Relaxed point defects in GeSi7 (Pmma)

Each is one defect in a periodic cell, named by the atoms that it adds and removes. Nearby atoms may have rearranged, and its site needn't be the most stable one. Unless it was free, the lattice is the bulk crystal's, which may come from another functional.

One interstitial Ge atom (Ge9Si56, charge +4), relaxed in r2SCAN:
65
Lattice="-7.7355 0 5.47 7.7355 0 5.47 0 15.4719 0" pbc="T T T"
Si -2.9 13.439 2.05
Si -2.9 2.03 2.053
Si -2.89 5.838 2.071
Si 0.966 5.929 2.145
Si 0.966 9.547 2.142
Si -2.891 9.633 2.072
Si 0.965 2.359 2.33
Si 0.964 13.113 2.337
Si -0.986 5.843 3.447
Si 2.919 5.842 3.446
Si -0.985 9.628 3.446
Si 2.918 9.628 3.446
Si -1.04 2.023 3.471
Si 2.97 2.022 3.47
Si -1.044 13.445 3.473
Si 2.972 13.445 3.47
Ge -0.95 -0.002 4.738
Ge -4.702 15.468 4.673
Ge 2.877 15.469 4.734
Si -0.969 3.941 4.827
Si 2.908 3.941 4.826
Si 6.756 3.946 4.802
Si -4.819 3.952 4.799
Si -4.813 7.735 4.79
Si -0.978 7.736 4.834
Si 2.915 7.735 4.835
Si 6.75 7.735 4.792
Si -4.82 11.52 4.797
Si -0.972 11.527 4.829
Si 2.908 11.528 4.827
Si 6.754 11.525 4.799
Ge -6.788 1.202 5.748
Ge -6.782 14.288 5.773
Si -6.764 4.076 6.139
Si -6.766 7.737 6.105
Si -6.766 11.402 6.136
Si -2.903 3.94 6.161
Si 0.97 3.927 6.154
Si 4.837 3.939 6.164
Si -2.909 7.736 6.167
Si 0.964 7.735 6.16
Si 4.846 7.736 6.167
Si -2.906 11.528 6.16
Si 0.968 11.542 6.154
Si 4.837 11.529 6.162
Ge 0.964 15.47 6.212
Ge -2.858 -0.001 6.256
Ge 4.783 -0.001 6.257
Si -2.904 2.032 7.521
Si 0.967 2.009 7.493
Si -2.907 5.837 7.539
Si 0.968 5.83 7.536
Si -2.908 9.633 7.541
Si 0.967 9.64 7.536
Si -2.904 13.436 7.517
Si 0.967 13.459 7.494
Si -0.943 2.072 8.842
Si -0.946 13.396 8.838
Si 2.877 13.4 8.847
Si 2.875 2.069 8.851
Si -0.972 5.839 8.873
Si 2.908 5.84 8.868
Si -0.972 9.631 8.873
Si 2.906 9.63 8.869
Ge -1.119 15.466 10.128

One interstitial Si atom (Ge8Si57, charge +4), relaxed in r2SCAN:
65
Lattice="-7.7355 0 5.47 7.7355 0 5.47 0 15.4719 0" pbc="T T T"
Si 0.919 3.923 0.711
Si 0.954 11.552 0.675
Ge 0.889 15.466 0.783
Si -2.841 2.009 2.01
Si -2.871 13.445 2.035
Si 0.963 2.012 2.056
Si 0.97 5.852 2.06
Si -2.892 9.654 2.057
Si 0.964 9.652 2.062
Si 0.97 13.441 2.063
Si -0.961 2.012 3.411
Si 2.873 5.846 3.439
Si -0.971 5.852 3.406
Si -0.963 9.651 3.405
Si 2.893 9.653 3.411
Si -0.97 13.442 3.404
Si 2.872 13.445 3.432
Si 2.839 2.01 3.46
Ge -4.976 15.352 4.684
Ge -0.889 15.467 4.686
Ge 2.917 15.455 4.723
Si -0.919 3.924 4.756
Si 2.903 3.929 4.795
Si 6.757 3.931 4.78
Si -4.907 4 4.779
Si -4.841 7.756 4.809
Si -0.955 7.75 4.791
Si 2.899 7.759 4.801
Si 6.766 7.755 4.793
Si -4.844 11.525 4.817
Si 2.897 11.546 4.805
Si 6.768 11.542 4.794
Si -0.951 11.551 4.791
Si -3.835 1.897 5.448
Si 4.834 3.927 6.142
Si -6.778 7.751 6.145
Si -2.892 7.758 6.127
Si 0.97 7.754 6.146
Si 4.837 7.759 6.137
Si -2.889 11.522 6.118
Si 0.969 11.543 6.144
Si 4.839 11.547 6.132
Si 0.979 3.931 6.157
Si -2.829 4.006 6.159
Ge 0.997 15.444 6.213
Ge 4.82 15.455 6.214
Ge -2.76 15.345 6.26
Si 0.903 2 7.476
Si 0.956 5.838 7.518
Si 4.861 5.845 7.498
Si 0.96 9.649 7.527
Si 0.958 13.448 7.52
Si -2.922 5.913 7.594
Si -2.898 9.644 7.554
Si -2.924 13.333 7.604
Si -2.907 2.027 7.674
Si 2.9 2.026 8.731
Si 2.923 5.907 8.817
Si 2.925 13.343 8.806
Si -0.911 1.999 8.931
Si -0.954 5.839 8.89
Si -0.957 9.649 8.88
Si 2.9 9.645 8.856
Si -0.955 13.447 8.887
Ge -0.995 15.443 10.194

One interstitial Si atom (Ge8Si57, charge -2), loosely relaxed in r2SCAN:
65
Lattice="-7.7355 0 5.47 7.7355 0 5.47 0 15.4719 0" pbc="T T T"
Si 0.953 7.748 0.674
Ge 0.968 15.467 0.739
Si 1.012 2.006 2.048
Si 0.964 5.83 2.04
Si 0.941 9.653 2.049
Si 0.968 13.457 2.042
Si -2.894 2.005 2.061
Si -0.996 5.9 3.344
Si -0.993 13.369 3.326
Si -0.906 2.022 3.371
Si 2.945 2.011 3.379
Si -4.848 5.828 3.429
Si 2.883 5.847 3.416
Si -0.987 9.646 3.425
Si 2.872 9.649 3.413
Si 2.882 13.449 3.411
Si -4.841 13.457 3.427
Si -4.75 2.004 3.479
Si -1.059 4.051 4.75
Ge -1.063 15.308 4.689
Ge 2.934 15.466 4.693
Si -4.835 3.931 4.811
Si 2.928 3.926 4.755
Si 6.743 3.918 4.826
Si -4.85 7.746 4.797
Si 2.868 7.749 4.799
Si 6.747 7.74 4.803
Si -0.988 7.753 4.808
Si -0.983 11.54 4.807
Si -4.843 11.555 4.803
Si 2.867 11.554 4.794
Si 6.745 11.559 4.807
Ge -4.826 15.448 4.756
Ge 6.746 15.456 4.778
Si -0.221 1.982 5.668
Si -6.772 3.912 6.148
Si 1.028 3.94 6.117
Si 4.801 7.752 6.139
Si 4.796 11.548 6.133
Si -6.782 11.554 6.137
Si 4.814 3.921 6.163
Si -2.925 3.965 6.176
Si -2.921 7.748 6.155
Si 0.942 7.733 6.154
Si -2.913 11.556 6.153
Si 0.946 11.553 6.152
Ge -2.924 15.425 6.248
Ge 1.05 15.397 6.198
Ge 4.81 15.458 6.227
Si -2.817 2.013 7.504
Si -2.921 5.85 7.547
Si 4.786 5.84 7.507
Si 0.934 9.643 7.525
Si -2.921 9.652 7.53
Si 4.809 9.651 7.526
Si 4.787 13.443 7.51
Si 0.945 5.819 7.56
Si -2.918 13.438 7.556
Si 0.944 13.436 7.584
Si 0.994 2.02 7.737
Si -0.991 5.817 8.907
Si -0.991 9.65 8.899
Si 2.878 9.651 8.888
Si -0.994 13.471 8.908
Si -0.982 1.999 8.97

One interstitial Si atom (Ge16Si113, charge +2), relaxed in r2SCAN:
129
Lattice="-7.7355 0 10.9399 7.7355 0 10.9399 0 15.4719 0" pbc="T T T"
Si 0.902 2.005 2.114
Si 0.962 5.842 2.078
Si 0.966 9.648 2.065
Si 0.968 13.435 2.093
Si -0.98 5.824 3.421
Si -0.969 9.652 3.409
Si -0.98 13.467 3.413
Si -1.049 1.994 3.459
Si -0.969 3.915 4.807
Si 2.901 3.928 4.812
Si -0.962 7.741 4.792
Si 2.901 7.742 4.795
Si -0.96 11.558 4.791
Si 2.901 11.561 4.803
Ge -0.969 15.452 4.757
Ge 2.901 15.451 4.76
Si -2.91 3.91 6.146
Si -2.899 7.745 6.139
Si -2.898 11.554 6.131
Si 0.967 11.564 6.149
Ge 0.962 0.001 6.213
Si 0.963 3.905 6.156
Si 0.969 7.74 6.152
Ge -2.915 15.46 6.2
Si -2.878 1.995 7.52
Si 0.974 2 7.534
Si 4.825 2 7.533
Si -2.881 5.827 7.51
Si 0.97 5.822 7.528
Si 4.832 5.822 7.528
Si -2.894 9.65 7.525
Si 0.968 9.651 7.53
Si 4.834 9.651 7.53
Si -2.877 13.454 7.511
Si 0.972 13.466 7.533
Si 4.829 13.466 7.533
Si -4.836 2.006 8.83
Si -4.834 5.895 8.821
Si -4.835 13.352 8.796
Si -0.958 2.004 8.873
Si 2.9 2 8.884
Si -0.964 5.828 8.885
Si 2.901 5.821 8.887
Si -4.835 9.65 8.87
Si -0.964 9.654 8.885
Si 2.901 9.654 8.885
Si -0.963 13.459 8.874
Si 2.901 13.468 8.88
Ge -4.833 15.354 10.127
Ge -0.929 -0.002 10.183
Ge 6.731 0 10.179
Si -4.835 3.984 10.218
Ge 2.901 15.468 10.203
Si -0.945 3.904 10.253
Si 2.901 3.904 10.263
Si 6.746 3.906 10.253
Si -4.836 7.749 10.27
Si -0.963 7.738 10.262
Si 2.901 7.735 10.26
Si 6.764 7.738 10.263
Si -4.835 11.538 10.282
Si -0.963 11.564 10.266
Si 2.901 11.565 10.264
Si 6.765 11.564 10.266
Si -4.834 1.918 11.592
Si -6.803 3.941 11.623
Si -2.865 3.941 11.623
Si 0.974 3.906 11.621
Si 4.828 3.907 11.622
Si -6.773 7.743 11.615
Si -2.897 7.742 11.614
Si 0.969 7.736 11.619
Si 4.832 7.737 11.619
Si -6.774 11.558 11.615
Si -2.894 11.556 11.614
Si 0.969 11.565 11.615
Si 4.833 11.565 11.615
Ge -6.826 15.424 11.676
Ge -2.843 15.419 11.677
Ge 0.979 15.465 11.678
Ge 4.827 15.465 11.677
Si 0.984 1.997 12.995
Si 4.815 1.997 12.995
Si -2.898 5.842 13.019
Si 0.969 5.819 12.994
Si 4.831 5.819 12.995
Si -2.901 9.647 13.003
Si 0.968 9.65 12.993
Si 4.833 9.651 12.993
Si -2.903 13.432 13.035
Si 0.968 13.464 13
Si 4.833 13.465 13
Si -2.839 2.003 13.052
Si 2.9 1.998 14.35
Si -0.964 9.651 14.349
Si 2.901 9.652 14.349
Si 2.901 13.468 14.343
Si -4.836 2.001 14.398
Si -0.886 1.993 14.398
Si -4.836 5.829 14.361
Si -0.955 5.823 14.361
Si 2.9 5.821 14.353
Si -4.834 9.656 14.354
Si -4.836 13.465 14.362
Si -0.954 13.466 14.353
Si -0.965 3.913 15.746
Si 2.9 3.903 15.727
Si -0.971 7.74 15.731
Si 2.901 7.735 15.725
Si -0.974 11.557 15.731
Si 2.901 11.564 15.726
Ge -0.966 15.453 15.695
Ge 2.9 15.466 15.669
Si -2.896 3.905 17.096
Si 0.977 3.909 17.087
Si -2.901 7.74 17.091
Si 0.966 7.745 17.079
Si -2.9 11.564 17.088
Si 0.965 11.555 17.071
Ge 0.981 15.463 17.141
Ge -2.894 0.001 17.153
Si 0.941 1.996 18.461
Si 0.948 5.828 18.45
Si 0.959 9.651 18.465
Si 0.944 13.454 18.451
Si -0.978 2.006 19.813
Si -0.969 5.829 19.825
Si -0.969 9.654 19.825
Si -0.97 13.459 19.814

One Ge vacancy (Ge15Si112, charge +4), relaxed in r2SCAN:
127
Lattice="-7.7355 0 10.9399 7.7355 0 10.9399 0 15.4719 0" pbc="T T T"
Si 0.966 2.159 2.137
Si 0.97 5.824 2.064
Si 0.971 9.647 2.062
Si 0.964 13.334 2.114
Si -0.992 1.982 3.404
Si -0.972 5.822 3.41
Si -0.967 9.654 3.406
Si -0.986 13.507 3.394
Ge -0.961 0.009 4.757
Ge 2.898 0 4.755
Si -0.963 3.914 4.796
Si 2.889 3.905 4.79
Si -0.962 7.744 4.788
Si 2.901 7.737 4.785
Si -0.948 11.575 4.786
Si 2.894 11.567 4.789
Si -2.917 3.889 6.148
Si 0.962 3.908 6.148
Si -2.9 7.734 6.14
Si 0.965 7.74 6.143
Si -2.904 11.588 6.141
Si 0.971 11.576 6.147
Ge 0.964 0.004 6.218
Ge -2.908 15.469 6.205
Si -2.918 1.988 7.548
Si 0.97 2.011 7.537
Si -2.901 5.823 7.516
Si 0.967 5.831 7.525
Si 4.83 5.818 7.511
Si -2.891 9.662 7.509
Si 0.972 9.659 7.525
Si 4.833 9.658 7.509
Si -2.911 13.492 7.549
Si 0.972 13.482 7.54
Si 4.855 1.984 7.55
Si 4.855 13.491 7.55
Si -4.878 1.985 8.895
Si -0.979 1.999 8.873
Si 2.907 1.999 8.877
Si -4.84 5.817 8.864
Si -0.975 5.821 8.873
Si 2.898 5.822 8.875
Si -4.834 9.644 8.862
Si -0.971 9.652 8.872
Si 2.902 9.653 8.875
Si -4.871 13.476 8.895
Si -0.973 13.471 8.877
Si 2.912 13.47 8.88
Ge -1.007 0.007 10.198
Ge 2.947 0.007 10.2
Si -4.821 3.912 10.244
Si 6.754 3.911 10.247
Si -4.83 7.735 10.244
Si 6.765 7.735 10.244
Si -4.818 11.557 10.243
Si 6.758 11.557 10.246
Si -0.965 3.917 10.255
Si 2.902 3.919 10.259
Si -0.966 7.744 10.254
Si 2.907 7.745 10.256
Si -0.96 11.573 10.259
Si 2.905 11.574 10.262
Ge -5.01 15.468 10.269
Ge 6.948 15.46 10.276
Si -6.77 3.921 11.56
Si -2.902 3.905 11.602
Si 0.961 3.902 11.606
Si 4.827 3.909 11.609
Si -6.771 7.724 11.594
Si -2.907 7.73 11.606
Si 0.963 7.734 11.608
Si 4.835 7.736 11.612
Si -6.768 11.539 11.56
Si -2.899 11.554 11.603
Si 0.965 11.56 11.61
Si 4.832 11.56 11.609
Ge 4.931 0.001 11.694
Ge -2.996 15.467 11.69
Ge 0.967 15.468 11.677
Si -2.894 2.01 12.987
Si 0.968 2.014 12.998
Si 4.825 2.015 12.995
Si -2.9 5.822 12.985
Si 0.971 5.831 12.992
Si 4.839 5.828 12.991
Si -2.898 9.651 12.986
Si 0.973 9.658 12.995
Si 4.841 9.658 12.991
Si -2.892 13.464 12.992
Si 0.97 13.479 13.003
Si 4.826 13.471 12.997
Si -4.81 1.969 14.34
Si -0.972 1.985 14.337
Si 2.894 1.99 14.342
Si -4.832 5.815 14.346
Si -0.975 5.811 14.34
Si 2.899 5.815 14.344
Si -4.831 9.648 14.345
Si -0.972 9.641 14.341
Si 2.904 9.645 14.345
Si -4.822 13.498 14.331
Si -0.97 13.464 14.343
Si 2.895 13.467 14.347
Ge -0.963 0.003 15.676
Ge 2.902 0.006 15.68
Si -0.973 3.904 15.719
Si 2.9 3.908 15.724
Si -0.965 7.737 15.722
Si 2.908 7.74 15.726
Si -0.962 11.565 15.723
Si 2.908 11.569 15.726
Si -2.898 3.882 17.085
Si 0.958 3.901 17.063
Si -2.906 7.73 17.077
Si 0.963 7.725 17.074
Si -2.892 11.581 17.081
Si 0.968 11.551 17.067
Ge -2.9 15.465 17.146
Ge 0.962 15.459 17.139
Si 0.967 2.01 18.452
Si 0.965 5.818 18.451
Si 0.972 9.649 18.451
Si 0.971 13.455 18.451
Si -0.928 1.979 19.841
Si -0.973 5.815 19.804
Si -0.97 9.643 19.803
Si -0.925 13.474 19.837
